Relaxed structures from a DFT study of one Pb atom on free-standing pristine monolayer GaS

They can include metastable forms and reference structures, such as a clean host or a free molecule. Learned potentials proposed many of the starting structures, and made any amorphous part.

A slab (Ga32PbS32), relaxed in r2SCAN+rVV10:
65
Lattice="14.3082 0 0 -7.1541 12.3913 0 0 0 19" pbc="T T F"
S -3.372 10.207 6.995
S 1.759 1.082 7.136
S 5.41 1.019 7.22
S -0.025 4.103 7.207
S 3.56 4.136 7.155
S 7.147 4.13 7.212
S 10.712 4.115 7.232
S -1.765 7.173 7.226
S 8.908 7.226 7.215
S 0.055 10.27 7.178
S 3.501 10.266 7.204
S 7.014 10.268 7.164
S 8.939 0.992 7.254
S 12.466 0.982 7.33
S 1.771 7.178 7.264
S 5.328 7.206 7.263
Ga -5.247 11.243 7.759
Ga -3.565 8.219 8.239
Ga -0.044 2.064 8.331
Ga 3.598 2.055 8.254
Ga 7.173 2.076 8.302
Ga 10.681 2.07 8.342
Ga -1.794 5.122 8.312
Ga 1.78 5.096 8.299
Ga 5.329 5.118 8.29
Ga 8.925 5.16 8.299
Ga 0 8.245 8.315
Ga 3.537 8.234 8.336
Ga 7.121 8.235 8.32
Ga 1.763 11.308 8.328
Ga -1.699 11.351 8.3
Ga 5.207 11.298 8.382
Ga -3.88 11.856 9.859
Pb -6.616 11.747 10.085
Ga 3.611 2.078 10.681
Ga 7.18 2.081 10.735
Ga 5.321 5.108 10.73
Ga 8.921 5.19 10.739
Ga -3.59 8.306 10.675
Ga 10.677 2.079 10.772
Ga -0.053 2.174 10.789
Ga 1.778 5.09 10.751
Ga -1.823 5.164 10.753
Ga -0.004 8.22 10.764
Ga 3.516 8.208 10.785
Ga 7.075 8.248 10.773
Ga -1.53 11.254 10.798
Ga 1.743 11.305 10.789
Ga 5.047 11.223 10.898
S -3.519 10.374 11.673
S 5.416 1.009 11.759
S 8.918 1.004 11.835
S 12.445 1.016 11.811
S 1.794 1.08 11.758
S 7.145 4.141 11.811
S 10.691 4.149 11.834
S 1.751 7.137 11.828
S -1.84 7.236 11.786
S 5.312 7.151 11.809
S 8.934 7.274 11.775
S 3.567 4.097 11.854
S -0.049 4.181 11.894
S 0.096 10.209 11.986
S 3.365 10.204 12.005
S 6.863 10.18 11.997

A slab (Ga32PbS32), relaxed in r2SCAN+rVV10:
65
Lattice="14.3082 0 0 -7.1541 12.3913 0 0 0 19" pbc="T T F"
S 12.526 0.924 6.045
S 7.504 10.05 6.653
S 3.247 10.052 6.653
S 1.787 0.951 7.037
S 8.957 0.951 7.036
S 5.373 7.148 7.01
S -3.501 10.249 7.046
S -0.059 10.249 7.045
S 5.372 0.992 7.093
S -0.037 4.057 7.083
S 3.561 4.066 7.087
S 7.186 4.066 7.087
S 10.783 4.058 7.084
S 1.726 7.046 7.104
S 9.02 7.045 7.104
S -1.782 7.096 7.136
Ga -0.28 1.826 7.612
Ga 11.023 1.827 7.612
Pb 5.375 11.201 7.798
Ga 3.524 8.196 7.995
Ga 7.222 8.195 7.995
Ga -5.354 11.223 8.022
Ga 1.794 11.223 8.022
Ga 5.373 5.106 8.123
Ga -3.549 8.193 8.145
Ga -0.014 8.193 8.144
Ga 3.556 2.009 8.153
Ga 7.188 2.01 8.153
Ga 1.756 5.013 8.212
Ga 8.991 5.012 8.213
Ga -1.78 11.308 8.154
Ga -1.78 5.045 8.266
Ga 12.526 1.396 9.559
Ga 3.619 8.307 10.447
Ga 7.126 8.306 10.446
Ga -5.428 11.353 10.483
Ga 1.867 11.353 10.484
Ga 3.554 2.069 10.587
Ga 7.19 2.069 10.587
Ga 1.779 5.122 10.649
Ga 5.373 5.143 10.558
Ga 8.966 5.123 10.65
Ga -3.577 8.283 10.57
Ga 0.013 8.283 10.569
Ga -1.781 11.36 10.575
Ga -1.781 5.17 10.736
Ga 5.373 11.796 11.116
Ga -0.306 2.081 11.419
Ga 11.05 2.082 11.419
S 5.373 7.248 11.541
S 1.752 1.009 11.632
S 5.373 1.035 11.643
S 8.993 1.009 11.632
S 1.847 7.262 11.575
S 8.898 7.262 11.576
S 3.602 10.336 11.616
S 7.144 10.336 11.615
S -3.614 10.362 11.604
S 0.052 10.362 11.603
S 3.6 4.119 11.68
S 7.145 4.119 11.68
S -1.781 7.301 11.679
S 0.017 4.294 11.96
S 10.729 4.295 11.96
S 12.526 1.03 12.955

A slab (Ga32PbS32), relaxed in r2SCAN+rVV10:
65
Lattice="14.3082 0 0 -7.1541 12.3913 0 0 0 19" pbc="T T F"
Pb 7.107 10.581 5.868
S 1.79 1.029 8.514
S 5.366 1.031 8.539
S 8.943 1.031 8.539
S 12.518 1.029 8.514
S 0 4.126 8.534
S 3.578 4.127 8.534
S 7.154 4.128 8.537
S 10.73 4.127 8.534
S -1.791 7.228 8.535
S 1.791 7.228 8.534
S 5.365 7.224 8.521
S 8.943 7.223 8.522
S -3.576 10.326 8.521
S 0 10.326 8.534
S 3.576 10.327 8.519
S 7.153 10.33 8.609
Ga -0.001 2.054 9.599
Ga 3.573 2.061 9.608
Ga 7.155 2.062 9.611
Ga 10.735 2.062 9.609
Ga -1.79 5.16 9.605
Ga 1.79 5.16 9.605
Ga 5.364 5.162 9.607
Ga 8.944 5.161 9.607
Ga 7.154 8.207 9.622
Ga -3.582 8.263 9.604
Ga 0 8.26 9.606
Ga 3.582 8.264 9.603
Ga -5.319 11.385 9.627
Ga -1.789 11.355 9.608
Ga 1.79 11.355 9.609
Ga 5.318 11.385 9.627
Ga -0.001 2.061 12.042
Ga 3.576 2.067 12.048
Ga 7.154 2.064 12.048
Ga 10.73 2.068 12.049
Ga -1.79 5.162 12.043
Ga 1.79 5.162 12.043
Ga 5.364 5.164 12.047
Ga 8.944 5.164 12.048
Ga -3.581 8.263 12.045
Ga 0 8.262 12.043
Ga 3.58 8.263 12.044
Ga -1.788 11.357 12.048
Ga 1.787 11.357 12.049
Ga 7.153 8.249 12.059
Ga -5.351 11.37 12.062
Ga 5.348 11.37 12.063
S 1.788 1.042 13.132
S 5.365 1.032 13.12
S 8.942 1.032 13.122
S 12.52 1.042 13.132
S 0 4.128 13.111
S 3.576 4.133 13.122
S 7.154 4.131 13.118
S 10.732 4.133 13.123
S -1.79 7.228 13.113
S 1.79 7.228 13.113
S 5.36 7.226 13.129
S 8.947 7.226 13.129
S -3.572 10.322 13.131
S -0.001 10.323 13.122
S 3.57 10.321 13.131
S 7.153 10.329 13.102

A slab (Ga32PbS32), relaxed in r2SCAN+rVV10:
65
Lattice="14.3082 0 0 -7.1541 12.3913 0 0 0 19" pbc="T T F"
S 5.47 7.147 6.221
S 1.685 7.16 6.175
S 1.758 1.021 6.424
S 5.359 1.015 6.418
S -0.022 4.098 6.41
S 3.576 4.099 6.373
S 7.205 4.066 6.367
S 10.741 4.111 6.435
S -1.8 7.236 6.408
S 8.96 7.225 6.412
S 3.534 10.244 6.379
S -3.594 10.332 6.443
S 8.975 0.965 6.536
S 12.498 1.007 6.519
S 7.091 10.327 6.482
S 0.029 10.364 6.523
Ga 3.56 8.036 7.242
Ga 5.403 5.132 7.387
Ga 1.783 5.189 7.4
Ga 0.035 8.23 7.438
Ga 7.13 8.226 7.449
Ga 3.562 2.05 7.474
Ga 7.152 2.036 7.496
Ga -0.007 2.064 7.527
Ga -1.784 5.17 7.487
Ga 8.944 5.152 7.471
Ga -3.575 8.26 7.498
Ga -5.406 11.351 7.492
Ga -1.809 11.364 7.528
Ga 10.733 2.074 7.562
Ga 1.883 11.278 7.62
Ga 5.256 11.323 7.585
Ga 3.812 8.146 9.628
Ga 5.405 5.105 9.827
Ga 1.858 5.309 9.838
Ga 4.841 10.375 9.789
Ga 3.562 2.065 9.916
Ga 7.125 2.096 9.924
Ga -1.754 5.221 9.925
Ga 8.954 5.176 9.909
Ga 7.182 8.127 9.909
Ga -3.546 8.283 9.933
Ga 0.095 8.302 9.879
Ga -5.428 11.381 9.924
Ga 0.064 2.182 9.959
Ga 10.696 2.15 9.994
Ga -1.82 11.388 9.959
Ga 1.852 11.457 10.121
S 3.582 4.155 10.913
S 1.967 7.384 10.889
S 7.036 10.266 10.904
S 1.772 1.036 11.038
S 5.343 1.063 11.024
S 7.167 4.136 10.983
S 10.74 4.232 11.019
S 0.102 4.281 10.966
S 5.412 7.093 10.955
S 8.991 7.221 11.012
S -1.714 7.291 10.978
S -3.632 10.346 11.015
S -0.01 10.351 11.002
S 8.891 1.159 11.076
S 12.559 1.403 11.12
S 3.478 10.735 11.682
Pb 5.533 11.838 12.825

A slab (Ga32PbS32), relaxed in r2SCAN+rVV10:
65
Lattice="14.3082 0 0 -7.1541 12.3913 0 0 0 19" pbc="T T F"
S 3.406 10.785 6.372
S 8.899 1.278 7.544
S 12.586 1.264 7.465
S -0.119 10.289 7.512
S 5.343 1.089 7.629
S 7.149 10.34 7.64
S 0.022 4.154 7.742
S 7.131 4.217 7.668
S 10.736 4.24 7.67
S 1.814 7.181 7.659
S -1.783 7.263 7.693
S -3.631 10.366 7.706
S 1.783 1.045 7.794
S 3.593 4.168 7.794
S 5.36 7.259 7.771
S 8.894 7.313 7.788
Ga 5.077 11.421 7.793
Ga 1.823 11.419 7.854
Ga 10.783 2.135 8.658
Ga 7.106 2.156 8.712
Ga 0.061 8.258 8.711
Ga -1.806 11.416 8.685
Ga -0.008 2.099 8.826
Ga 3.597 2.086 8.81
Ga -1.772 5.208 8.777
Ga 1.783 5.185 8.842
Ga 8.926 5.208 8.765
Ga -3.565 8.305 8.78
Ga 5.398 5.211 8.852
Ga 7.083 8.341 8.883
Ga -5.412 11.367 8.852
Ga 3.526 7.975 8.973
Ga 3.583 10.322 9.333
Ga 1.907 11.355 10.898
Pb 5.877 11.525 10.873
Ga 7.167 2.082 11.136
Ga 10.839 2.109 11.111
Ga -1.711 11.396 11.111
Ga 3.615 2.064 11.24
Ga -1.746 5.19 11.216
Ga 8.975 5.154 11.19
Ga 0.103 8.233 11.16
Ga -3.504 8.27 11.207
Ga -0.002 2.139 11.292
Ga 5.461 5.149 11.297
Ga 1.804 5.19 11.285
Ga -5.256 11.277 11.336
Ga 3.654 7.875 11.384
Ga 7.218 8.283 11.372
S 3.714 10.214 11.942
S 9.02 0.972 12.02
S 0.165 10.383 12.043
S 10.758 4.138 12.236
S 1.814 1.031 12.289
S 5.434 1.023 12.262
S 3.617 4.128 12.312
S 7.246 4.067 12.317
S 9.047 7.188 12.28
S -1.709 7.266 12.262
S -3.385 10.33 12.293
S 12.507 1.231 12.428
S 0.021 4.175 12.351
S 5.53 7.126 12.525
S 1.73 7.192 12.475
S 7.477 10.189 12.628

A slab (Ga32PbS32), relaxed in r2SCAN+rVV10:
65
Lattice="14.3082 0 0 -7.1541 12.3913 0 0 0 19" pbc="T T F"
Pb 5.298 11.309 6.332
S 3.369 10.197 7.728
S 0.021 4.184 7.808
S -3.513 10.304 7.809
S 5.398 1.024 7.862
S 8.957 1.022 7.894
S 1.858 1.063 7.856
S 12.528 1.12 7.91
S 3.594 4.149 7.862
S 7.165 4.127 7.877
S 10.734 4.121 7.894
S -1.786 7.22 7.874
S 1.802 7.215 7.912
S 5.372 7.233 7.894
S 8.944 7.222 7.895
S 0.004 10.331 7.913
S 7.244 10.275 7.908
Ga 3.64 2.092 8.936
Ga -1.76 5.156 8.946
Ga -3.561 8.276 8.947
Ga 0.111 2.134 8.964
Ga 7.156 2.063 8.956
Ga 10.694 2.077 9.007
Ga 1.785 5.156 8.952
Ga 5.373 5.152 8.956
Ga 8.953 5.159 8.962
Ga 7.154 8.209 9.007
Ga -0.001 8.251 8.957
Ga 3.591 8.268 8.979
Ga -1.789 11.346 8.953
Ga -5.244 11.408 8.966
Ga 1.81 11.354 8.979
Ga 6.408 11.951 9.618
Ga -0.032 2.01 11.391
Ga 10.747 2.042 11.448
Ga 3.59 2.064 11.375
Ga 7.151 2.051 11.395
Ga -1.772 5.143 11.392
Ga 1.762 5.122 11.39
Ga 5.36 5.154 11.395
Ga 8.941 5.153 11.394
Ga -0.02 8.24 11.392
Ga -3.577 8.271 11.392
Ga 3.544 8.265 11.434
Ga 7.151 8.273 11.448
Ga -5.419 11.344 11.392
Ga -1.829 11.343 11.39
Ga 1.784 11.314 11.434
Ga 5.18 11.241 11.532
S 1.797 1.028 12.423
S 5.362 1.022 12.459
S 8.93 1.011 12.47
S 12.506 1.039 12.54
S -0.009 4.117 12.484
S 3.575 4.119 12.459
S 7.15 4.119 12.462
S 10.729 4.13 12.462
S -1.802 7.211 12.459
S 1.763 7.188 12.454
S 5.349 7.215 12.47
S 8.95 7.212 12.462
S -3.584 10.311 12.486
S -0.039 10.31 12.454
S 7.162 10.297 12.541
S 3.425 10.229 12.668

A slab (Ga32PbS32), relaxed in r2SCAN+rVV10:
65
Lattice="14.3082 0 0 -7.1541 12.3913 0 0 0 19" pbc="T T F"
Pb 3.657 10.646 5.87
S 1.836 1.032 8.537
S 5.414 1.032 8.536
S 8.989 1.031 8.511
S 12.57 1.03 8.511
S 0.049 4.128 8.531
S 3.625 4.129 8.535
S 7.201 4.128 8.531
S 10.779 4.127 8.532
S -1.738 7.229 8.532
S 1.836 7.225 8.519
S 5.415 7.225 8.519
S 8.989 7.229 8.532
S -3.529 10.327 8.531
S 0.047 10.328 8.518
S 7.203 10.328 8.518
S 3.626 10.333 8.606
Ga 0.044 2.063 9.607
Ga 3.625 2.064 9.609
Ga 7.207 2.063 9.606
Ga 10.78 2.056 9.596
Ga -1.739 5.161 9.603
Ga 1.835 5.162 9.605
Ga 5.415 5.163 9.604
Ga 8.99 5.162 9.602
Ga 3.625 8.209 9.619
Ga -3.529 8.262 9.603
Ga 0.052 8.265 9.601
Ga 7.198 8.266 9.601
Ga -5.318 11.357 9.606
Ga -1.74 11.357 9.606
Ga 1.789 11.387 9.624
Ga 5.461 11.387 9.625
Ga 0.049 2.07 12.047
Ga 3.625 2.066 12.046
Ga 7.202 2.07 12.047
Ga 10.78 2.063 12.039
Ga -1.739 5.164 12.04
Ga 1.835 5.166 12.045
Ga 5.415 5.166 12.045
Ga 8.989 5.164 12.04
Ga -3.529 8.264 12.041
Ga 0.051 8.265 12.042
Ga 7.199 8.265 12.042
Ga -5.316 11.359 12.046
Ga -1.741 11.359 12.046
Ga 3.626 8.252 12.056
Ga 1.821 11.373 12.06
Ga 5.43 11.373 12.061
S 1.837 1.034 13.12
S 5.414 1.033 13.119
S 8.991 1.045 13.129
S 12.568 1.045 13.13
S 0.048 4.136 13.12
S 3.625 4.133 13.116
S 7.203 4.136 13.12
S 10.779 4.13 13.108
S -1.739 7.23 13.111
S 1.833 7.229 13.125
S 5.418 7.229 13.125
S 8.99 7.23 13.111
S -3.529 10.325 13.12
S 0.043 10.324 13.128
S 3.625 10.332 13.1
S 7.208 10.324 13.129

A slab (Ga32PbS32), relaxed in r2SCAN+rVV10:
65
Lattice="14.3082 0 0 -7.1541 12.3913 0 0 0 19" pbc="T T F"
S 1.805 1.133 6.347
S 12.501 1.133 6.348
S 3.606 4.222 6.449
S 10.7 4.222 6.449
S -3.531 10.304 6.386
S -0.001 10.329 6.433
S 3.528 10.304 6.385
S 5.369 1.057 6.46
S 8.937 1.056 6.46
S -0.001 4.187 6.493
S 7.153 4.191 6.476
S -1.818 7.264 6.523
S 1.815 7.265 6.523
S 5.481 7.359 6.83
S 8.824 7.359 6.83
S 7.153 10.399 6.875
Ga -0.001 2.082 7.481
Ga 3.581 2.136 7.487
Ga 7.153 2.109 7.526
Ga 10.725 2.136 7.487
Ga -1.782 11.36 7.512
Ga 1.779 11.36 7.512
Ga -5.18 11.51 7.469
Ga 5.177 11.51 7.469
Ga -1.812 5.194 7.567
Ga 1.809 5.194 7.567
Ga 5.381 5.176 7.616
Ga 8.924 5.175 7.616
Ga -3.56 8.334 7.648
Ga -0.001 8.291 7.56
Ga 3.557 8.335 7.648
Ga 7.153 8.409 8.154
Ga -4.867 11.538 9.849
Ga 4.863 11.537 9.849
Ga -0.001 2.053 9.927
Ga 3.589 2.12 9.928
Ga 10.718 2.119 9.928
Ga 7.153 2.086 9.961
Ga 5.332 5.069 10.031
Ga 8.974 5.069 10.031
Ga -1.804 5.16 10.003
Ga 1.801 5.16 10.003
Ga -0.001 8.267 10.001
Ga -1.738 11.346 9.962
Ga 1.734 11.346 9.962
Ga -3.538 8.294 10.087
Ga 3.535 8.294 10.087
Pb 7.152 10.77 10.677
Ga 7.154 7.999 10.789
S 5.362 1.043 10.995
S 8.944 1.043 10.995
S 1.839 1.112 11.037
S 12.468 1.111 11.037
S -0.001 4.103 11.021
S 3.548 4.092 11.104
S 7.153 4.099 11.115
S 10.758 4.091 11.104
S -1.751 7.214 11.098
S 1.748 7.214 11.098
S -0.002 10.328 11.08
S 5.154 7.024 11.222
S 9.153 7.023 11.222
S -3.436 10.35 11.182
S 3.432 10.35 11.182
S 7.154 9.32 12.653

A slab (Ga32PbS32), relaxed in r2SCAN+rVV10:
65
Lattice="14.3082 0 0 -7.1541 12.3913 0 0 0 19" pbc="T T F"
S 6.887 10.483 5.891
S 12.442 1.275 6.31
S 3.331 10.276 6.31
S 8.861 1.082 6.543
S 1.753 1.082 6.553
S -0.031 4.187 6.603
S 10.637 4.255 6.623
S 1.725 7.23 6.602
S 5.306 7.238 6.552
S 8.914 7.301 6.62
S -3.653 10.318 6.621
S -0.154 10.35 6.623
S 5.3 1.043 6.674
S 3.566 4.139 6.714
S 7.114 4.186 6.674
S -1.891 7.29 6.721
Ga 7.063 8.554 7.235
Ga -5.664 11.294 7.235
Ga 5.113 11.507 7.183
Ga -0.076 2.083 7.593
Ga 10.683 2.13 7.565
Ga 3.525 8.321 7.592
Ga 1.71 11.372 7.565
Ga 7.114 2.091 7.695
Ga -1.831 5.191 7.699
Ga 1.743 5.191 7.713
Ga -0.044 8.287 7.699
Ga 3.515 2.049 7.757
Ga 5.35 5.228 7.757
Ga 8.873 5.263 7.755
Ga -3.687 8.326 7.838
Ga -1.908 11.373 7.755
Pb 7.604 10.069 9.374
Ga 5.304 11.396 9.606
Ga 10.748 2.044 9.999
Ga 3.651 8.313 10.05
Ga 1.817 11.359 9.999
Ga -0.006 1.978 10.051
Ga 7.156 2.066 10.127
Ga -1.759 5.125 10.123
Ga 1.8 5.159 10.139
Ga 0.05 8.258 10.123
Ga 3.559 1.996 10.2
Ga 5.418 5.217 10.2
Ga 8.952 5.187 10.203
Ga -1.802 11.343 10.204
Ga -3.576 8.262 10.323
S 12.509 0.902 10.982
S 3.686 10.404 10.981
S 8.974 1.018 11.105
S 5.386 1.031 11.243
S 0.022 4.05 11.162
S 3.594 4.123 11.202
S 7.168 4.117 11.242
S 10.759 4.063 11.157
S -1.697 7.178 11.211
S 1.871 7.253 11.161
S 0.074 10.34 11.157
S 1.742 1.004 11.319
S 5.368 7.286 11.32
Ga 7.36 8.478 11.543
Ga -5.448 11.075 11.543
S 9.162 7.052 11.585
S -3.313 10.227 11.585
S 7.603 10.069 13.109

A slab (Ga32PbS32), relaxed in r2SCAN+rVV10:
65
Lattice="14.3082 0 0 -7.1541 12.3913 0 0 0 19" pbc="T T F"
S 12.506 1.27 6.996
S 3.534 10.278 7.136
S 1.794 1.007 7.213
S 5.355 1.03 7.212
S 8.918 1.082 7.218
S 3.586 4.124 7.232
S 0.022 4.181 7.226
S 10.738 4.207 7.178
S 1.81 7.224 7.204
S 9.019 7.196 7.203
S 7.261 10.236 7.163
S -0.009 10.313 7.155
S 7.177 4.152 7.253
S -1.75 7.242 7.264
S 5.422 7.21 7.327
S -3.552 10.308 7.262
Ga 5.392 11.52 7.76
Ga 0.016 2.099 8.239
Ga 3.574 2.054 8.298
Ga 7.122 2.08 8.3
Ga 10.678 2.147 8.301
Ga 5.373 5.12 8.341
Ga -1.789 5.174 8.314
Ga 1.812 5.183 8.311
Ga 8.985 5.169 8.326
Ga -3.548 8.243 8.335
Ga 3.585 8.226 8.328
Ga 0.048 8.291 8.298
Ga -5.34 11.345 8.319
Ga -1.745 11.351 8.289
Ga 1.774 11.388 8.254
Ga 7.272 8.156 8.38
Ga 11.33 0.007 9.861
Pb 5.643 10.088 10.084
Ga -0.048 2.034 10.675
Ga 3.549 2.037 10.738
Ga 7.113 2.084 10.733
Ga -1.734 11.351 10.73
Ga 1.738 11.387 10.682
Ga 10.676 2.346 10.798
Ga 1.791 5.138 10.751
Ga 5.367 5.115 10.771
Ga -1.766 5.183 10.763
Ga 8.997 5.155 10.787
Ga -3.515 8.239 10.784
Ga 3.495 8.166 10.787
Ga 0.055 8.292 10.75
Ga -5.328 11.301 10.772
Ga 7.417 8.056 10.897
S 12.434 1.064 11.673
S 1.738 1.006 11.774
S 5.346 1.024 11.809
S 8.922 1.093 11.758
S 0.005 4.086 11.784
S 3.566 4.092 11.831
S 7.176 4.128 11.834
S -1.705 7.245 11.826
S 5.402 7.179 11.81
S -3.498 10.322 11.809
S 3.518 10.315 11.753
S 1.756 7.167 11.894
S 0.017 10.337 11.856
S 10.769 4.277 11.985
S 9.141 7.109 12.004
S 7.414 10.15 11.996

A slab (Ga32PbS32), relaxed in r2SCAN+rVV10:
65
Lattice="14.3082 0 0 -7.1541 12.3913 0 0 0 19" pbc="T T F"
S 12.519 1.03 6.047
S 0.009 4.294 7.041
S 10.72 4.299 7.039
S 3.592 4.12 7.321
S 7.137 4.12 7.32
S -1.789 7.303 7.321
S 1.747 1.01 7.367
S 5.365 1.036 7.357
S 8.986 1.012 7.367
S 1.839 7.263 7.424
S 8.89 7.265 7.425
S 3.593 10.337 7.382
S 7.135 10.339 7.388
S -3.623 10.363 7.399
S 0.043 10.364 7.396
S 5.366 7.249 7.459
Ga -0.311 2.08 7.579
Ga 11.044 2.087 7.582
Ga 5.362 11.797 7.885
Ga -1.789 5.172 8.263
Ga 3.548 2.071 8.415
Ga 7.183 2.07 8.413
Ga 1.77 5.124 8.35
Ga 5.366 5.144 8.443
Ga 8.958 5.125 8.35
Ga -3.584 8.284 8.432
Ga 0.006 8.285 8.431
Ga -1.789 11.362 8.426
Ga -5.436 11.355 8.52
Ga 1.858 11.355 8.514
Ga 3.612 8.307 8.551
Ga 7.118 8.308 8.555
Ga 12.517 1.399 9.44
Ga -1.789 5.048 10.734
Ga 3.549 2.01 10.849
Ga 7.18 2.011 10.847
Ga 1.748 5.014 10.787
Ga 8.983 5.014 10.787
Ga -1.788 11.31 10.847
Ga 5.365 5.107 10.878
Ga -3.556 8.195 10.856
Ga -0.021 8.195 10.855
Ga 3.518 8.197 11.003
Ga 7.214 8.196 11.006
Ga -5.363 11.225 10.981
Ga 1.786 11.226 10.975
Pb 5.369 11.202 11.2
Ga -0.287 1.828 11.387
Ga 11.015 1.826 11.387
S 5.365 0.994 11.909
S -0.045 4.06 11.916
S 3.552 4.067 11.913
S 7.179 4.067 11.914
S 10.776 4.058 11.915
S 1.72 7.048 11.895
S 9.013 7.045 11.897
S -1.788 7.099 11.865
S 1.781 0.953 11.966
S 8.949 0.952 11.963
S 5.365 7.149 11.991
S -3.509 10.251 11.955
S -0.066 10.251 11.954
S 3.241 10.054 12.343
S 7.494 10.05 12.348
S 12.519 0.924 12.953

A slab (Ga32PbS32), relaxed in r2SCAN+rVV10:
65
Lattice="14.3082 0 0 -7.1541 12.3913 0 0 0 19" pbc="T T F"
S 3.358 10.223 6.995
S 12.535 1.098 7.138
S 8.883 1.034 7.218
S 0.009 4.118 7.204
S 3.582 4.129 7.232
S 7.146 4.145 7.212
S 10.733 4.15 7.155
S 1.75 7.187 7.225
S 5.385 7.241 7.212
S -3.517 10.281 7.203
S -0.069 10.286 7.177
S 7.28 10.283 7.165
S 1.827 0.997 7.328
S 5.353 1.006 7.253
S -1.787 7.192 7.265
S 8.965 7.221 7.261
Ga 5.232 11.258 7.759
Ga 3.551 8.234 8.237
Ga 0.03 2.081 8.329
Ga 3.613 2.084 8.342
Ga 7.12 2.09 8.3
Ga 10.693 2.069 8.254
Ga -1.795 5.11 8.299
Ga 1.778 5.137 8.31
Ga 8.966 5.134 8.289
Ga 5.369 5.176 8.298
Ga -3.553 8.249 8.336
Ga 7.173 8.249 8.318
Ga -0.014 8.26 8.313
Ga -1.778 11.322 8.326
Ga 1.685 11.368 8.3
Ga -5.22 11.314 8.382
Ga 3.866 11.874 9.862
Pb 6.602 11.762 10.082
Ga 7.113 2.096 10.733
Ga 10.677 2.097 10.681
Ga 8.971 5.124 10.73
Ga 5.371 5.206 10.737
Ga 3.575 8.321 10.674
Ga 3.615 2.093 10.772
Ga 0.038 2.189 10.788
Ga -1.793 5.104 10.751
Ga 1.806 5.178 10.751
Ga -3.533 8.223 10.785
Ga -0.011 8.236 10.762
Ga 7.217 8.263 10.771
Ga -1.759 11.32 10.787
Ga 1.513 11.27 10.796
Ga -5.062 11.238 10.898
S 3.501 10.389 11.672
S 1.846 1.03 11.811
S 5.375 1.019 11.834
S 8.876 1.025 11.759
S 12.496 1.095 11.753
S 3.6 4.164 11.831
S 7.147 4.156 11.808
S -1.767 7.152 11.825
S 8.98 7.166 11.809
S 1.824 7.251 11.784
S 5.358 7.29 11.774
S 10.725 4.114 11.856
S 0.032 4.195 11.895
S -3.38 10.219 12.005
S -0.113 10.224 11.984
S 7.43 10.196 11.993

A slab (Ga32PbS32), relaxed in r2SCAN+rVV10:
65
Lattice="14.3082 0 0 -7.1541 12.3913 0 0 0 19" pbc="T T F"
S -3.38 10.219 6.995
S -0.112 10.225 7.016
S 7.43 10.195 7.006
S 10.725 4.114 7.145
S 0.032 4.195 7.106
S 1.845 1.03 7.19
S 5.375 1.019 7.167
S 8.876 1.025 7.242
S 12.496 1.095 7.248
S 3.6 4.164 7.169
S 7.147 4.156 7.192
S -1.767 7.152 7.176
S 8.98 7.166 7.191
S 1.825 7.25 7.216
S 5.358 7.29 7.225
S 3.501 10.389 7.329
Ga -5.061 11.239 8.103
Ga 3.615 2.092 8.229
Ga 0.037 2.189 8.214
Ga 1.806 5.178 8.249
Ga -3.533 8.223 8.216
Ga -0.01 8.236 8.237
Ga 7.217 8.262 8.229
Ga -1.759 11.32 8.213
Ga 1.514 11.271 8.204
Ga 7.113 2.096 8.268
Ga 10.677 2.098 8.32
Ga -1.793 5.104 8.25
Ga 8.971 5.124 8.27
Ga 5.371 5.206 8.262
Ga 3.575 8.321 8.326
Pb 6.601 11.76 8.919
Ga 3.866 11.874 9.14
Ga -5.221 11.314 10.62
Ga 0.03 2.081 10.673
Ga 3.612 2.084 10.659
Ga 7.121 2.09 10.701
Ga 10.694 2.068 10.747
Ga -1.795 5.11 10.702
Ga 1.777 5.136 10.69
Ga 8.966 5.134 10.711
Ga 5.369 5.176 10.702
Ga -3.553 8.249 10.665
Ga -0.014 8.26 10.686
Ga 7.173 8.25 10.682
Ga -1.778 11.322 10.674
Ga 1.684 11.368 10.701
Ga 3.551 8.234 10.762
Ga 5.233 11.258 11.242
S 1.828 0.997 11.674
S 5.354 1.006 11.747
S -1.787 7.192 11.736
S 8.965 7.221 11.739
S 8.883 1.034 11.783
S 0.009 4.118 11.797
S 3.582 4.13 11.768
S 7.146 4.145 11.788
S 10.733 4.149 11.846
S 1.75 7.188 11.775
S 5.385 7.241 11.788
S -3.517 10.28 11.798
S -0.069 10.285 11.823
S 7.28 10.283 11.837
S 12.535 1.098 11.863
S 3.358 10.223 12.005

A slab (Ga32PbS32), relaxed in r2SCAN+rVV10:
65
Lattice="14.3082 0 0 -7.1541 12.3913 0 0 0 19" pbc="T T F"
Pb 5.873 11.078 6.409
S 8.058 9.803 7.173
S 1.747 1.001 7.872
S 5.378 1.022 7.915
S 0.013 4.111 7.923
S 3.58 4.127 7.893
S 7.168 4.122 7.913
S 9.068 7.06 7.918
S -1.705 7.179 7.911
S 1.811 7.223 7.922
S 5.37 7.278 7.87
S -3.368 10.299 7.919
S 8.918 1.045 7.995
S 12.433 1.129 8.045
S 10.741 4.1 7.951
S 0.031 10.33 7.951
S 3.451 10.346 8.044
Ga 7.285 8.299 8.771
Ga -5.333 11.223 8.772
Ga 3.571 2.041 8.945
Ga 5.383 5.178 8.944
Ga -3.494 8.211 8.947
Ga 0.002 2.064 9.013
Ga 7.118 2.085 9.027
Ga -1.773 5.132 9.014
Ga 8.971 5.085 9.043
Ga 1.797 5.156 8.983
Ga 0.034 8.26 9.014
Ga 3.577 8.254 9.014
Ga -1.706 11.37 9.044
Ga 10.661 2.11 9.106
Ga 5.443 11.31 9.059
Ga 1.716 11.394 9.105
Ga 7.17 8.338 11.254
Ga -5.424 11.304 11.255
Ga -0.015 2.063 11.441
Ga 3.574 2.051 11.386
Ga 1.789 5.162 11.42
Ga 5.375 5.171 11.385
Ga -3.545 8.241 11.373
Ga 3.571 8.273 11.442
Ga 7.131 2.077 11.473
Ga 10.707 2.083 11.535
Ga 8.936 5.138 11.461
Ga -1.787 5.152 11.459
Ga 0.009 8.262 11.459
Ga -1.77 11.375 11.462
Ga 1.761 11.368 11.534
Ga 5.3 11.395 11.479
S 1.787 0.961 12.392
S 5.426 7.263 12.392
S 8.917 7.266 12.39
S -3.623 10.327 12.392
S 7.147 10.329 12.44
S 5.334 1.046 12.532
S 0.018 4.123 12.517
S 3.587 4.124 12.458
S 7.125 4.149 12.531
S -1.785 7.225 12.515
S 1.803 7.214 12.518
S 8.906 1.052 12.591
S 12.519 1.062 12.572
S 10.731 4.161 12.578
S -0.027 10.309 12.579
S 3.55 10.31 12.574
